Relaxed surfaces of Zr3SiN (Cmcm)

Miller indices refer to the conventional cell with roughly a = 3.4 Å, b = 11.1 Å, c = 8.7 Å. A slab's termination, or an adsorbate's site, needn't be the most stable one. Unless it was free, the lattice is the bulk crystal's, which may come from another functional.

A (130) slab with Cl added as an adsorbate (1 Cl, 8 N, 8 Si and 24 Zr atoms), relaxed in r2SCAN with the first 20 atoms held:
41
Lattice="7.6185 0 0 0 8.6036 0 0 0 23.8167" pbc="T T F"
Si 2.031 6.453 6.183
Zr 4.694 6.453 6.543
Zr 7.358 4.8 6.676
Zr 7.358 8.105 6.676
N 5.159 4.307 6.877
N 5.159 8.599 6.877
Si 0.74 2.151 7.08
Zr 2.965 0.439 7.204
Zr 2.965 3.863 7.204
Zr 5.648 2.151 7.362
Si 7.278 6.453 8.788
Zr 2.398 6.453 8.955
Zr 5.106 4.745 9.186
Zr 5.106 8.16 9.186
N 2.849 0.015 9.399
N 2.849 4.287 9.399
Zr 0.614 0.47 9.597
Zr 0.614 3.832 9.597
Zr 3.366 2.151 9.867
Si 6.077 2.151 9.992
Si 4.905 6.453 11.324
Zr 0.002 6.453 11.446
Zr 2.751 4.766 11.711
Zr 2.751 8.139 11.711
N 0.507 4.315 11.913
N 0.507 8.59 11.913
Zr 5.869 0.443 12.13
Zr 5.869 3.859 12.13
Zr 0.971 2.151 12.332
Si 3.706 2.151 12.555
Zr 5.322 6.453 13.951
Zr 0.404 4.728 14.107
Zr 0.404 8.177 14.107
Si 2.613 6.453 14.237
N 5.835 4.31 14.422
N 5.835 8.595 14.422
Zr 3.608 0.477 14.682
Zr 3.608 3.825 14.683
Zr 6.274 2.151 14.79
Si 1.268 2.151 15.065
Cl 4.446 2.151 16.65

A (130) slab with Cl added as an adsorbate (1 Cl, 8 N, 8 Si and 24 Zr atoms), relaxed in r2SCAN with the first 20 atoms held:
41
Lattice="7.6185 0 0 0 8.6036 0 0 0 23.8167" pbc="T T F"
Si 2.031 6.453 6.183
Zr 4.694 6.453 6.543
Zr 7.358 4.8 6.676
Zr 7.358 8.105 6.676
N 5.159 4.307 6.877
N 5.159 8.599 6.877
Si 0.74 2.151 7.08
Zr 2.965 0.439 7.204
Zr 2.965 3.863 7.204
Zr 5.648 2.151 7.362
Si 7.278 6.453 8.788
Zr 2.398 6.453 8.955
Zr 5.106 4.745 9.186
Zr 5.106 8.16 9.186
N 2.849 0.015 9.399
N 2.849 4.287 9.399
Zr 0.614 0.47 9.597
Zr 0.614 3.832 9.597
Zr 3.366 2.151 9.867
Si 6.077 2.151 9.992
Si 4.912 6.453 11.346
Zr 0.002 6.453 11.474
Zr 2.744 4.765 11.708
Zr 2.744 8.141 11.708
N 0.509 4.316 11.937
N 0.509 8.589 11.937
Zr 5.877 0.443 12.135
Zr 5.877 3.859 12.134
Zr 0.966 2.151 12.349
Si 3.693 2.151 12.51
Zr 5.339 6.453 14.016
Si 2.64 6.453 14.142
Zr 0.398 4.75 14.172
Zr 0.398 8.155 14.171
N 5.764 0.065 14.396
N 5.765 4.237 14.396
Zr 3.602 0.503 14.614
Zr 3.602 3.8 14.614
Zr 6.27 2.151 14.765
Si 1.316 2.151 15.105
Cl 7.137 6.453 16.023

A (130) slab with O added as an adsorbate (8 N, 1 O, 8 Si and 24 Zr atoms), relaxed in r2SCAN with the first 20 atoms held:
41
Lattice="7.6185 0 0 0 8.6036 0 0 0 23.8167" pbc="T T F"
Si 2.031 6.453 6.183
Zr 4.694 6.453 6.543
Zr 7.358 4.8 6.676
Zr 7.358 8.105 6.676
N 5.159 4.307 6.877
N 5.159 8.599 6.877
Si 0.74 2.151 7.08
Zr 2.965 0.439 7.204
Zr 2.965 3.863 7.204
Zr 5.648 2.151 7.362
Si 7.278 6.453 8.788
Zr 2.398 6.453 8.955
Zr 5.106 4.745 9.186
Zr 5.106 8.16 9.186
N 2.849 0.015 9.399
N 2.849 4.287 9.399
Zr 0.614 0.47 9.597
Zr 0.614 3.832 9.597
Zr 3.366 2.151 9.867
Si 6.077 2.151 9.992
Si 4.909 6.452 11.335
Zr 7.612 6.452 11.451
Zr 2.747 4.781 11.707
Zr 2.747 8.124 11.707
N 0.508 4.318 11.918
N 0.508 8.587 11.918
Zr 5.862 0.465 12.149
Zr 5.862 3.836 12.15
Zr 0.95 2.151 12.338
Si 3.668 2.151 12.518
Zr 5.335 6.452 13.962
Zr 0.43 4.729 14.116
Zr 0.43 8.175 14.116
Si 2.631 6.452 14.26
N 5.873 4.315 14.398
N 5.873 8.59 14.398
Zr 3.645 0.558 14.696
Zr 3.644 3.743 14.697
Zr 6.288 2.15 14.837
Si 1.281 2.151 15.085
O 4.467 2.15 15.798

A (130) slab with O added as an adsorbate (8 N, 1 O, 8 Si and 24 Zr atoms), relaxed in r2SCAN with the first 20 atoms held:
41
Lattice="7.6185 0 0 0 8.6036 0 0 0 23.8167" pbc="T T F"
Si 2.031 6.453 6.183
Zr 4.694 6.453 6.543
Zr 7.358 4.8 6.676
Zr 7.358 8.105 6.676
N 5.159 4.307 6.877
N 5.159 8.599 6.877
Si 0.74 2.151 7.08
Zr 2.965 0.439 7.204
Zr 2.965 3.863 7.204
Zr 5.648 2.151 7.362
Si 7.278 6.453 8.788
Zr 2.398 6.453 8.955
Zr 5.106 4.745 9.186
Zr 5.106 8.16 9.186
N 2.849 0.015 9.399
N 2.849 4.287 9.399
Zr 0.614 0.47 9.597
Zr 0.614 3.832 9.597
Zr 3.366 2.151 9.867
Si 6.077 2.151 9.992
Si 4.9 6.453 11.34
Zr 7.611 6.453 11.448
Zr 2.733 4.764 11.715
Zr 2.733 8.142 11.715
N 0.507 4.311 11.945
N 0.507 8.595 11.945
Zr 5.874 0.44 12.142
Zr 5.874 3.863 12.142
Zr 0.954 2.151 12.363
Si 3.685 2.151 12.519
Zr 5.377 6.453 14.017
Zr 0.366 4.815 14.207
Si 2.674 6.453 14.158
Zr 0.366 8.091 14.206
N 5.731 0.1 14.403
N 5.732 4.203 14.404
Zr 3.596 0.491 14.631
Zr 3.596 3.812 14.632
Zr 6.264 2.151 14.786
Si 1.313 2.152 15.115
O 7.156 6.453 15.161

A (023) slab (20 N, 20 Si and 60 Zr atoms), relaxed in r2SCAN:
100
Lattice="6.9457 0 0 1.7364 18.766 0 0 0 27.7435" pbc="T T F"
N 1.736 16.971 7.816
Si 3.518 13.334 8.282
Si 6.901 13.335 8.283
Zr 3.372 17.904 8.534
Zr 7.047 17.905 8.534
Zr 1.735 4.573 8.582
Zr 5.211 4.574 8.584
Zr 5.21 8.346 8.647
Zr 1.736 8.355 8.649
N 3.472 9.743 8.679
N 6.946 9.742 8.679
Zr 3.473 1.91 8.997
Zr 6.945 1.864 9.026
Zr 1.736 11.343 8.976
Zr 5.209 11.32 8.993
Zr 1.737 15.194 8.981
Zr 5.209 15.242 9.115
Si 3.472 6.373 9.539
Si 6.947 6.372 9.535
N 1.73 2.992 10.026
N 5.216 2.992 10.026
Si 5.209 18.315 10.633
Si 1.737 18.372 10.724
Zr 3.472 9.44 10.997
Zr 6.946 9.442 10.997
Zr 3.473 4.072 11.15
Zr 3.466 13.301 11.055
Zr 6.954 13.301 11.055
Zr 6.946 4.074 11.159
N 1.736 14.824 11.249
N 5.209 14.835 11.259
Zr 3.454 16.341 11.548
Zr 6.965 16.341 11.548
Zr 1.746 1.425 11.648
Zr 5.2 1.425 11.648
Zr 1.735 6.803 11.592
Zr 5.211 6.804 11.592
Si 1.737 11.313 11.896
Si 5.208 11.314 11.905
N 3.472 7.914 12.642
N 6.946 7.913 12.642
Si 1.739 4.473 13.307
Si 5.207 4.472 13.307
Zr 1.737 14.426 13.498
Zr 5.21 14.432 13.49
Zr 1.737 18.275 13.585
Zr 5.209 18.267 13.573
Zr 1.736 9.009 13.695
Zr 5.209 9.01 13.694
N 1.736 0.996 13.872
N 5.209 0.996 13.872
Zr 3.473 11.749 14.048
Zr 6.946 11.748 14.049
Zr 3.473 2.483 14.159
Zr 6.946 2.491 14.17
Zr 3.473 6.332 14.246
Zr 6.945 6.327 14.253
Si 3.47 16.285 14.436
Si 6.948 16.286 14.437
N 1.737 12.844 15.102
N 5.209 12.845 15.101
Si 3.472 9.445 15.848
Si 6.947 9.444 15.838
Zr 1.727 0.567 16.096
Zr 5.219 0.567 16.095
Zr 1.755 4.417 16.195
Zr 5.19 4.417 16.196
Zr 3.475 13.955 16.151
Zr 6.944 13.954 16.152
N 3.473 5.934 16.494
N 6.946 5.923 16.485
Zr 1.737 16.686 16.594
Zr 5.209 16.684 16.585
Zr 1.743 7.457 16.688
Zr 5.201 7.458 16.688
Zr 1.737 11.318 16.747
Zr 5.209 11.316 16.747
Si 3.473 2.386 17.019
Si 6.946 2.443 17.111
N 3.479 17.767 17.718
N 6.939 17.766 17.717
Si 1.737 14.385 18.205
Si 5.208 14.386 18.209
Zr 6.946 5.516 18.629
Zr 3.473 0.128 18.717
Zr 6.945 0.082 18.746
Zr 3.473 5.564 18.762
Zr 3.473 9.415 18.767
Zr 6.946 9.438 18.751
N 1.737 11.015 19.065
N 5.209 11.016 19.065
Zr 3.473 12.403 19.094
Zr 6.946 12.412 19.097
Zr 1.837 2.854 19.21
Zr 5.108 2.853 19.209
Zr 3.475 16.185 19.161
Zr 6.944 16.184 19.16
Si 1.692 7.424 19.461
Si 5.254 7.423 19.461
N 3.473 3.787 19.928

A (133) slab (12 N, 12 Si and 36 Zr atoms), relaxed in r2SCAN with the first 25 atoms held:
60
Lattice="7.6185 0 0 -0.4946 11.4812 0 0 0 26.6668" pbc="T T F"
Zr 2.856 9.438 11.298
N 0 6.447 11.434
Si 5.562 9.335 11.415
Si 2.056 3.559 11.454
Zr 4.762 3.456 11.571
Zr 5.368 6.608 11.938
Zr 0.124 10.829 12.286
N 2.375 11.349 12.384
Zr 5.12 0.387 12.482
Zr -0.124 4.608 12.83
Zr 0.482 7.76 13.197
N 5.244 4.769 13.333
Si 3.187 7.657 13.314
Si 7.3 1.881 13.353
Zr 2.387 1.778 13.47
Zr 2.993 4.93 13.837
Zr 5.368 9.151 14.185
N 0 9.671 14.283
Zr 2.251 10.19 14.381
Zr 5.12 2.93 14.729
Zr 5.726 6.082 15.096
N 2.869 3.091 15.232
Si 0.813 5.979 15.213
Si 4.926 0.203 15.252
Zr 0.013 0.1 15.369
Si 3.22 1.35 7.595
Zr 0.586 1.301 7.719
Zr 2.443 10.075 8.288
Zr 5.363 2.654 8.598
N -0.017 3.164 8.562
Zr 2.185 3.661 8.771
Zr 4.469 7.894 9.137
Si 4.505 5.176 9.442
Zr 5.218 11.089 9.385
N 2.36 8.171 9.489
Si 0.321 11.002 9.619
Zr 7.162 5.03 9.742
Zr 0.169 8.252 10.074
Zr 2.959 1.039 10.389
N 5.229 1.507 10.491
Zr 7.493 2 10.639
Zr 2.285 6.272 10.83
Zr 0.584 3.264 15.823
Zr 2.998 7.521 16.022
N 5.253 8.018 16.185
Zr -0.11 8.503 16.303
Zr 2.694 1.288 16.578
Zr 3.335 4.484 16.928
Si 2.066 9.997 17.055
N 0.511 1.329 17.183
Si 5.99 4.371 17.219
Zr 4.771 9.944 17.393
Zr 6.008 1.612 17.576
Zr 0.694 5.838 17.885
N 2.894 6.352 18.1
Zr 5.116 6.871 18.065
Zr -0.084 10.964 18.452
N 5.588 11.405 18.697
Zr 2.282 8.203 18.953
Si -0.341 8.111 19.083

A (134) slab (14 N, 14 Si and 42 Zr atoms), relaxed in r2SCAN:
70
Lattice="7.6185 0 0 1.8801 13.2955 0 0 0 27.5345" pbc="T T F"
Si 3.278 0.9 7.644
Zr 0.598 0.974 7.741
Zr 4.705 11.311 7.984
Zr 5.36 2.203 8.781
N 7.611 2.697 8.814
N 4.414 9.421 8.925
Zr 2.211 3.142 9.084
Zr 7.568 12.444 9.187
Si 2.668 12.292 9.391
Zr 2.375 9.571 9.483
Si 4.525 4.615 9.93
Zr 4.516 7.487 9.956
Zr 7.191 4.4 10.215
Zr 2.943 0.371 10.369
N 2.371 7.578 10.409
N 5.219 0.821 10.523
Zr 7.485 1.291 10.745
Zr 5.204 10.486 10.801
Zr 7.793 7.563 11.036
Si 7.896 10.428 10.963
Zr 2.32 5.51 11.438
Si 2.039 2.722 11.732
Zr 4.766 2.593 11.853
Zr 2.466 11.736 12.017
N 7.635 5.55 12.061
N 4.746 12.212 12.163
Zr 6.987 12.725 12.35
Si 5.546 8.404 12.437
Zr 2.84 8.577 12.42
Zr 5.395 5.655 12.551
Zr 7.495 3.549 13.28
Si 7.275 0.789 13.447
Zr 2.358 0.671 13.524
Zr 7.713 9.791 13.61
N 5.244 3.635 13.767
N 2.375 10.283 13.767
Zr 4.655 10.775 13.925
Zr 8.129 6.6 14.01
Si 3.213 6.481 14.087
Zr 2.993 3.722 14.254
Zr 5.092 1.615 14.983
Zr 1.91 11.989 15.115
Si 6.822 12.162 15.098
Zr 5.381 7.841 15.185
N 7.622 8.355 15.372
N 2.852 1.72 15.474
Zr 2.284 8.83 15.518
Zr 5.721 4.677 15.681
Si 0.83 4.549 15.803
Zr 0.549 1.761 16.096
Zr 4.575 13.004 16.498
Si 4.472 10.138 16.571
Zr 7.164 10.08 16.733
Zr 3.003 5.98 16.79
N 5.269 6.45 17.011
N 2.378 12.988 17.126
Zr 7.545 6.9 17.165
Zr 3.296 2.871 17.319
Si 5.963 2.656 17.605
Zr 7.851 13.08 17.578
Si 2.081 8.274 18.143
Zr 2.374 10.996 18.052
Zr 4.8 8.122 18.347
Zr 0.658 4.128 18.45
N 7.954 11.145 18.609
N 2.877 4.573 18.721
Zr 5.128 5.068 18.754
Zr 7.663 9.255 19.55
Zr 2.272 6.297 19.794
Si 7.21 6.371 19.89

A (152) slab (14 N, 14 Si and 42 Zr atoms), relaxed in r2SCAN:
70
Lattice="10.3094 0 0 -4.46 9.3835 0 0 0 26.1979" pbc="T T F"
Si 1.649 5.044 7.538
Zr 2.229 2.213 7.632
Zr 4.854 0.286 7.751
N 4.379 2.405 7.933
Zr 5.257 7.668 7.969
Zr -0.954 6.548 8.114
Si 7.489 0.098 8.17
N -3.02 7.14 8.169
Zr 4.094 4.569 8.407
Zr 6.586 2.713 8.496
Zr 9.602 1.343 9.271
Si -1.383 4.139 9.277
Zr -2.54 8.904 9.341
Zr 2.227 6.975 9.472
N 1.523 1.74 9.648
N 4.47 6.411 9.606
Zr 6.739 5.773 9.776
Zr 1.23 3.911 10.049
Si 0.027 8.497 10.066
Zr 3.785 1.955 10.183
Zr 6.674 0.654 10.884
Si 5.97 3.435 11.014
Zr 4.845 8.128 11.054
Zr -0.707 6.151 11.25
N 1.554 5.676 11.349
N 8.933 0.941 11.358
Zr 3.78 5.139 11.476
Zr 0.884 1.261 11.834
Zr 8.579 3.147 11.769
Si -2.887 7.795 11.816
Si 3.067 2.743 12.712
Zr 1.878 7.417 12.711
Zr -0.705 9.284 12.667
Zr 6.662 5.416 13.016
N 5.995 0.207 13.099
N -1.389 4.899 13.099
Zr 0.868 4.381 13.181
Zr 8.235 0.513 13.531
Zr 5.653 2.381 13.487
Si 4.464 7.054 13.485
Si 0.108 2.003 14.382
Zr -1.049 6.651 14.429
Zr -3.663 8.537 14.364
Zr 3.751 4.658 14.722
N 5.976 4.121 14.849
N -1.402 8.856 14.84
Zr 8.238 3.646 14.948
Zr 2.685 1.669 15.144
Si 1.561 6.363 15.184
Zr 0.857 9.144 15.314
Zr 3.746 7.842 16.015
Si 7.504 1.3 16.132
Zr 6.301 5.886 16.149
Zr 0.791 4.024 16.422
N 6.008 8.057 16.549
N 3.061 3.387 16.592
Zr 5.304 2.822 16.725
Zr -0.239 0.893 16.856
Si -1.395 5.659 16.92
Zr -2.071 8.454 16.927
Zr 0.945 7.084 17.702
Zr 3.437 5.228 17.79
Si 4.502 0.315 18.028
N 0.241 2.657 18.029
Zr 8.485 3.25 18.084
Zr 2.274 2.129 18.229
N 3.151 7.392 18.265
Zr 7.136 0.128 18.447
Zr 5.302 7.584 18.566
Si 5.882 4.754 18.659

A (001) slab (4 N, 4 Si and 12 Zr atoms), relaxed in r2SCAN with the first 10 atoms held:
20
Lattice="3.4729 0 0 1.7364 5.5592 0 0 0 30.5101" pbc="T T F"
Zr 3.473 0.66 11.802
Si 1.736 2.741 11.802
Zr 3.473 4.102 13.499
N 0 0 13.953
Zr 1.736 1.457 14.407
Si 3.473 2.818 16.104
Zr 1.736 4.899 16.104
Zr 1.736 1.457 17.801
N 0 0 18.254
Zr 3.473 4.102 18.708
Si 3.473 2.854 7.548
Zr 1.736 4.895 7.603
Zr 1.736 1.492 9.175
N 1.736 5.545 9.653
Zr 3.473 4.121 10.127
Zr 3.473 0.693 20.385
Si 1.736 2.793 20.439
Zr 3.473 4.17 22.113
N 3.473 0.101 22.625
Zr 1.736 1.481 22.897

A (114) slab (12 N, 12 Si and 36 Zr atoms), relaxed in r2SCAN:
60
Lattice="5.8241 0 0 -1.6824 15.8063 0 0 0 25.5376" pbc="T T F"
Zr 2.281 14.88 7.731
Si 3.36 1.841 7.761
Zr 2.747 6.233 8.107
Zr 1.409 9.2 8.286
Zr 0.671 1.045 8.37
N 2.904 13.013 8.408
N 1.039 5.071 8.487
Si 4.538 8.506 8.534
Zr 5.031 3.897 8.629
Zr 3.914 11.151 9.003
Zr 1.151 12.24 9.399
Zr 1.986 3.56 9.731
Si 0.431 14.994 9.651
Zr 0.322 6.591 9.877
N 0.039 2.332 10.042
N 2.028 10.225 10.062
Zr 3.785 14.055 10.198
Zr 3.947 1.087 10.382
Si 3.746 5.564 10.506
Zr 2.92 8.224 10.825
Zr 0.106 9.478 11.092
Si -0.688 12.112 11.419
Zr 0.916 0.86 11.588
Zr 5.246 3.682 11.758
N 1.009 7.457 11.854
N 3.133 15.372 11.871
Zr 2.663 11.244 11.956
Zr 1.187 14.096 12.148
Si 2.729 2.831 12.329
Zr 1.916 5.482 12.648
Zr 4.944 6.665 12.89
Si 4.131 9.316 13.209
Zr 3.99 13.857 13.39
Zr 4.197 0.903 13.582
N 0.027 4.69 13.684
N 2.044 12.581 13.667
Zr 1.613 8.465 13.779
Zr 0.119 11.287 13.95
Si 1.723 0.035 14.119
Zr 0.93 2.669 14.446
Zr 3.939 3.923 14.712
Si 3.113 6.582 15.031
Zr 2.913 11.06 15.156
Zr 1.393 13.898 15.339
N 4.832 1.922 15.476
N 0.996 9.814 15.496
Zr 0.713 5.556 15.661
Zr 4.874 8.587 15.807
Si -1.078 12.959 15.887
Zr 4.026 15.713 16.139
Zr 2.945 0.996 16.535
Zr 1.828 8.25 16.908
Si 2.321 3.641 17.003
N -0.003 7.076 17.051
N 2.273 14.94 17.13
Zr 0.365 11.102 17.168
Zr 5.45 2.947 17.251
Zr 4.113 5.914 17.431
Si 3.5 10.306 17.776
Zr 2.896 13.073 17.807

A (113) slab (20 N, 20 Si and 60 Zr atoms), relaxed in r2SCAN:
100
Lattice="5.8241 0 0 0.3885 26.2998 0 0 0 25.8443" pbc="T T F"
N 6.185 26.048 7.912
Zr 1.408 9.423 8.029
Zr 4.475 22.494 8.068
Zr 2.755 6.416 8.272
Zr 5.822 19.519 8.278
Si 4.622 8.677 8.445
Si 1.849 21.745 8.41
Si 3.199 2.232 8.523
Si 0.519 15.243 8.528
Zr 1.26 24.392 8.64
Zr 3.983 11.256 8.676
Zr 1.134 12.496 8.708
Zr 4.334 25.701 8.665
N 1.054 5.339 8.817
N 4.123 18.43 8.821
Zr 5.029 4.187 9.124
Zr 2.28 17.296 9.126
Zr 0.705 1.261 9.15
Zr 3.753 14.398 9.21
N 2.061 10.631 9.691
N 5.175 23.79 9.689
Zr 0.353 7.004 10.014
Zr 3.438 20.113 10.024
Zr 1.972 4.029 10.273
Zr 5.069 17.123 10.259
N 5.863 2.827 10.703
Si 3.766 6.095 10.745
Zr 2.94 8.754 10.719
N 3.122 15.943 10.703
Zr 6.033 21.876 10.723
Si 2.457 25.86 10.748
Zr 5.948 10.053 10.798
Si 5.182 12.725 10.755
Si 1.013 19.205 10.754
Zr 3.251 23.179 10.818
Zr 3.951 1.612 11.163
Zr 1.195 14.745 11.204
Zr 2.685 11.908 11.421
Zr 5.796 25.03 11.47
N 1.03 8.141 11.841
N 4.119 21.267 11.841
Zr 5.232 4.389 12.244
Zr 2.507 17.505 12.255
Zr 0.875 1.537 12.433
Zr 3.976 14.674 12.428
N 4.789 0.308 12.922
Si 2.708 3.607 12.906
Zr 1.924 6.291 12.878
Si 4.157 10.181 12.926
N 2.071 13.458 12.922
Si 5.809 16.734 12.919
Zr 5.014 19.411 12.89
Si 1.433 23.308 12.939
Zr 4.952 7.504 12.955
Zr 2.217 20.624 12.966
Zr 5.99 12.241 13.416
Zr 3.266 25.378 13.411
Zr 1.635 9.41 13.589
Zr 4.734 22.526 13.6
N 5.847 5.648 14.003
N 3.111 18.774 14.003
Zr 4.169 1.885 14.374
Zr 1.457 15.007 14.423
Zr 2.947 12.17 14.64
Zr 6.015 25.303 14.681
Zr 0.891 3.736 15.027
Zr 4.018 16.862 15.047
Si 1.684 1.055 15.096
Zr 3.933 5.039 15.122
Si 3.128 7.71 15.091
N 1.019 10.972 15.141
Si 4.784 14.19 15.089
Zr 1.202 18.161 15.126
Si 0.376 20.82 15.099
N 4.103 24.088 15.142
Zr 4.897 9.792 15.586
Zr 2.17 22.886 15.571
Zr 0.704 6.802 15.82
Zr 3.788 19.911 15.83
N 4.791 3.125 16.156
N 2.081 16.284 16.153
Zr 0.388 12.517 16.635
Zr 1.862 9.619 16.718
Zr 4.937 22.728 16.72
Zr 3.437 25.654 16.694
N 5.843 8.485 17.024
N 3.087 21.576 17.027
Zr 3.007 14.419 17.136
Zr 5.631 1.214 17.179
Zr 2.882 2.523 17.205
Zr 5.983 15.659 17.168
Si 3.623 11.672 17.316
Si 0.943 24.683 17.321
Si 2.293 5.17 17.434
Si 5.344 18.238 17.4
Zr 4.144 7.396 17.566
Zr 1.387 20.499 17.573
Zr 5.49 4.421 17.776
Zr 2.734 17.492 17.815
N 3.781 0.867 17.932

A (153) slab (14 N, 14 Si and 42 Zr atoms), relaxed in r2SCAN with the first 24 atoms held:
70
Lattice="10.3094 0 0 -1.5353 10.2754 0 0 0 25.907" pbc="T T F"
N 4.46 1.554 11.346
Si 5.865 9.278 11.319
Si 1.52 4.105 11.374
Zr 6.708 1.775 11.838
Zr 4.104 3.659 12.057
Zr -0.677 5.641 12.126
N 7.385 6.18 12.13
Zr 5.137 6.719 12.135
Zr 0.356 8.701 12.204
Zr 9.597 0.309 12.423
N 1.535 0.53 12.914
Si 8.904 3.081 12.942
Si 2.94 8.255 12.887
Zr 3.783 0.751 13.406
Zr 1.179 2.635 13.625
Zr 6.708 4.617 13.694
N 4.46 5.156 13.698
Zr 2.212 5.695 13.703
Zr 7.741 7.677 13.772
Zr 5.137 9.561 13.991
Si 5.98 2.057 14.51
Si 0.016 7.231 14.455
N 7.385 9.782 14.482
Zr -0.677 10.003 14.974
Zr 0.367 1.495 7.703
Zr 8.113 3.425 7.835
Si 2.968 1.269 8.103
N -0.051 3.545 8.19
Si 7.487 6.223 8.239
Zr 2.135 3.783 8.786
Zr -0.381 5.609 9.015
Zr 4.907 7.604 9.045
Zr 0.829 8.81 9.016
Zr 7.852 0.5 9.168
N 2.844 8.178 9.183
Zr 5.111 2.335 9.367
N 7.376 2.572 9.731
Si 4.476 5.073 9.818
Si 0.094 0.032 9.857
Zr 9.637 2.741 10.331
Zr 7.083 4.662 10.528
N 0.004 7.221 10.489
Zr 8.053 7.737 10.496
Zr 2.262 6.61 10.559
Zr 3.309 9.733 10.633
Zr 2.227 1.358 10.829
Zr 8.548 1.606 15.125
Zr 3.772 3.599 15.305
N 1.513 4.13 15.323
Zr 4.785 6.653 15.303
Zr 9.542 4.676 15.385
Zr 2.212 8.584 15.501
Si 3.056 1.091 16.081
Si 7.387 6.305 16.062
N 4.489 8.724 16.054
Zr 6.73 9.026 16.489
Zr 5.645 0.572 16.726
Zr 0.809 2.503 16.805
Zr 6.713 3.716 16.774
Zr 1.909 5.687 16.832
N 8.904 2.985 16.889
Zr -0.577 7.535 17.054
Si 4.413 5.212 17.605
N 1.632 7.767 17.652
Si -1.448 10.078 17.762
Zr 3.763 7.98 17.976
Zr 8.201 1.492 18.207
N 6.2 2.18 18.194
Zr 1.159 9.847 18.163
Zr 4.167 2.638 18.317

A (023) slab (10 N, 10 Si and 30 Zr atoms), relaxed in r2SCAN with the first 16 atoms held:
50
Lattice="3.4729 0 0 1.7364 18.766 0 0 0 27.0887" pbc="T T F"
N 1.736 12.849 11.943
Si 3.473 9.427 12.597
Zr 1.736 0.597 12.882
Zr 1.736 4.433 12.952
Zr 3.473 13.936 13.014
N 3.473 5.937 13.217
Zr 1.736 16.703 13.42
Zr 1.736 7.44 13.482
Zr 1.736 11.276 13.551
Si 3.473 2.446 13.836
N 3.473 17.79 14.491
Si 1.736 14.368 15.146
Zr 3.473 5.537 15.431
Zr 3.473 9.374 15.501
Zr 3.473 0.111 15.563
N 1.736 10.877 15.766
Si 1.736 18.362 7.664
Zr 3.473 4.111 7.933
Zr 3.473 9.471 7.891
Zr 3.473 13.332 7.983
N 1.736 14.724 8.018
Zr 3.473 16.328 8.332
Zr 1.736 6.748 8.363
Zr 1.736 1.454 8.494
Si 1.736 11.3 8.816
N 3.473 7.901 9.34
Si 1.736 4.452 10
Zr 1.736 14.411 10.334
Zr 1.736 18.263 10.429
Zr 1.736 8.994 10.452
N 1.736 1.023 10.65
Zr 3.473 11.746 10.882
Zr 3.473 2.523 10.972
Zr 3.473 6.333 10.983
Si 3.473 16.272 11.264
Zr 1.736 2.866 15.965
Zr 3.473 12.395 15.996
Zr 3.473 16.232 16.095
Si 1.736 7.367 16.32
N 3.473 3.97 17.065
Si 1.736 0.575 17.606
Zr 1.736 10.501 18.049
Zr 1.736 5.001 18.11
Zr 1.736 14.367 18.082
N 3.473 15.96 18.411
Zr 3.473 2.378 18.536
Zr 1.736 17.34 18.455
Zr 3.473 7.879 18.572
Si 3.473 12.402 18.767
N 1.736 8.764 19.206

A (131) slab (20 N, 20 Si and 60 Zr atoms), relaxed in r2SCAN:
100
Lattice="9.2781 0 0 -3.8998 14.7295 0 0 0 27.1544" pbc="T T F"
N 0.092 0.475 7.824
Zr -0.267 2.404 8.009
Zr -2.167 9.727 8.073
Si 0.9 4.873 8.489
Si -1.105 12.175 8.501
Zr 1.982 0.029 8.571
Zr 0.065 7.419 8.641
Si 3.338 11.977 8.643
N 3.927 1.086 8.702
Si 5.337 4.642 8.667
Zr 3.105 6.451 8.682
N 1.993 8.436 8.723
Zr 1.119 13.788 8.65
Zr 2.907 3.101 8.941
Zr 0.962 10.437 8.921
Zr 5.883 2.045 9.032
Zr 3.962 9.412 8.999
Zr 4.274 14.56 9.441
Zr 6.194 7.207 9.598
N 7.957 2.16 9.884
N 6.009 9.51 9.914
Zr 7.751 4.412 10.299
Zr 5.805 11.762 10.27
Zr 0.681 2.138 11.022
Zr -1.259 9.487 10.987
Zr 3.721 1.103 11.067
Si -0.624 6.863 11.144
Zr 1.793 8.473 11.086
N 0.731 10.532 11.147
Si -2.582 14.232 11.106
Si 2.059 14.205 11.141
N 2.672 3.166 11.159
Si 4.02 6.822 11.186
Zr -0.32 12.586 11.239
Zr 4.687 4.174 11.335
Zr 1.626 5.232 11.251
Zr 2.743 11.551 11.309
Zr 6.918 1.977 11.993
Zr 4.964 9.349 11.992
N 4.731 11.601 12.33
N 6.684 4.225 12.351
Zr 6.431 6.492 12.747
Zr 4.484 13.863 12.729
Zr -0.6 4.273 13.403
Zr 0.506 10.612 13.436
Zr -2.551 11.639 13.374
Zr 2.458 3.247 13.454
Si -1.914 8.995 13.544
Si 0.039 1.625 13.559
Si 4.689 1.571 13.596
N 1.392 5.278 13.588
Si 2.743 8.931 13.61
N -0.563 12.648 13.566
Zr 0.323 7.314 13.719
Zr -1.63 14.679 13.701
Zr 3.38 6.288 13.78
Zr 1.429 13.653 13.751
Zr 5.622 4.063 14.425
Zr 3.675 11.434 14.407
N 5.376 6.325 14.825
N 3.423 13.701 14.803
Zr 7.089 1.22 15.161
Zr 5.142 8.578 15.162
Zr 7.364 6.375 15.845
Zr 5.42 13.752 15.819
Zr 1.149 5.34 15.916
Zr -0.798 12.694 15.903
N 2.057 0.031 15.996
Si 3.411 3.694 16.048
Si 8.048 3.721 16.013
N 0.097 7.394 16.007
Si 1.453 11.063 16.01
Si 6.086 11.104 15.969
Zr 4.047 1.058 16.132
Zr 1.008 2.094 16.088
Zr -0.964 9.453 16.068
Zr 2.087 8.439 16.168
Zr 4.302 6.164 16.885
Zr 2.356 13.514 16.856
N 4.098 8.416 17.241
N 6.05 1.037 17.27
Zr 3.913 10.72 17.556
Zr 5.832 3.366 17.714
Zr 8.124 1.152 18.123
Zr 1.821 0.096 18.214
Zr -0.133 7.489 18.234
Zr 6.145 8.514 18.155
N -1.164 9.491 18.431
N 0.801 2.111 18.452
Zr -0.29 4.138 18.504
Si 6.769 5.95 18.511
Zr 0.764 10.508 18.513
Zr -2.277 11.476 18.472
Si 4.77 13.284 18.487
Zr 2.747 3.168 18.583
Si 1.933 5.751 18.653
Si -0.071 13.053 18.665
Zr 4.996 0.793 19.146
Zr 2.996 8.199 19.082
N 4.636 2.722 19.331
